Relaxed structures: GaSb/In0.5625Al0.4375As0.875Sb0.125 on GaSb(001)

Each layer is strained to the substrate's lattice, and an alloy is one quasirandom cell.

A superlattice of the two layers (Al9As21Ga24In15Sb27), relaxed in r2SCAN:
96
Lattice="8.6394 0 0 0 8.6394 0 0 0 35.6906" pbc="T T T"
Ga 8.622 4.341 0.741
Ga 4.334 4.353 0.813
Ga 0.007 8.633 0.813
Ga 4.307 8.617 0.858
Sb 6.489 0.002 2.337
Sb 2.141 4.35 2.284
Sb 6.496 4.33 2.317
Sb 2.146 8.622 2.35
Ga 2.15 2.18 3.81
Ga 6.484 2.168 3.837
Ga 6.489 6.482 3.846
Ga 2.147 6.469 3.857
Sb 4.311 2.17 5.344
Sb 0.005 2.168 5.355
Sb 4.321 6.475 5.358
Sb 8.636 6.476 5.378
Ga 0.002 0.007 6.878
Ga 4.317 0.005 6.871
Ga 0 4.316 6.886
Ga 4.319 4.319 6.879
Sb 2.159 0.001 8.402
Sb 6.48 0.003 8.396
Sb 2.16 4.319 8.401
Sb 6.479 4.317 8.396
Ga 2.158 2.162 9.922
Ga 6.483 2.164 9.917
Ga 2.157 6.477 9.922
Ga 6.484 6.475 9.916
Sb 4.324 2.161 11.428
Sb 8.637 2.171 11.446
Sb 4.323 6.475 11.431
Sb 8.638 6.466 11.451
Ga 4.33 0.001 12.939
Ga 8.633 0.002 12.948
Ga 0.003 4.315 13.002
Ga 4.318 4.315 12.952
Sb 2.167 0.008 14.438
Sb 2.187 4.307 14.507
Sb 6.454 4.313 14.499
Sb 6.476 8.637 14.474
Ga 2.189 2.122 16.014
Ga 6.453 2.146 16.017
Ga 2.192 6.511 15.97
Ga 6.453 6.483 16.006
Sb 0.02 6.473 17.439
Sb 0.003 2.146 17.482
Sb 4.305 6.571 17.546
Sb 4.322 2.054 17.583
In 0.084 4.327 19.185
In 4.247 4.327 19.184
Al 4.331 8.613 19.246
In 8.618 8.608 19.199
As 2.243 8.635 20.587
As 6.39 8.535 20.664
As 2.162 4.318 20.773
Sb 6.487 4.407 20.823
In 6.483 2.012 22.247
In 2.161 2.093 22.193
In 2.173 6.543 22.198
Al 6.466 6.635 22.244
As 4.423 6.608 23.636
As 8.539 6.621 23.622
As 0.014 2.044 23.746
As 4.309 2.043 23.711
In 4.362 4.334 25.031
In 8.594 4.367 25.086
Al 4.344 8.633 25.058
Al 8.619 8.613 25.089
As 2.182 8.539 26.304
As 6.46 0.017 26.428
As 2.193 4.408 26.509
As 6.441 4.304 26.636
In 2.183 2.081 27.836
Al 2.288 6.545 27.752
Al 6.36 6.534 27.785
Al 6.453 2.102 27.867
Sb 0.017 6.51 29.107
As 8.539 2.11 29.204
As 4.311 6.618 29.191
As 4.42 2.029 29.294
In 4.284 4.348 30.611
In 0.05 4.252 30.7
Al 4.343 8.618 30.718
In 8.6 0.041 30.819
As 2.281 0.022 32.111
As 2.191 4.301 32.189
As 6.343 8.54 32.237
Sb 6.46 4.417 32.326
In 2.179 6.509 33.646
In 2.213 2.137 33.689
In 6.428 2.048 33.77
Al 6.45 6.612 33.783
As 8.567 6.532 35.109
As 0.019 2.131 35.182
As 4.383 6.509 35.166
As 4.299 2.147 35.292
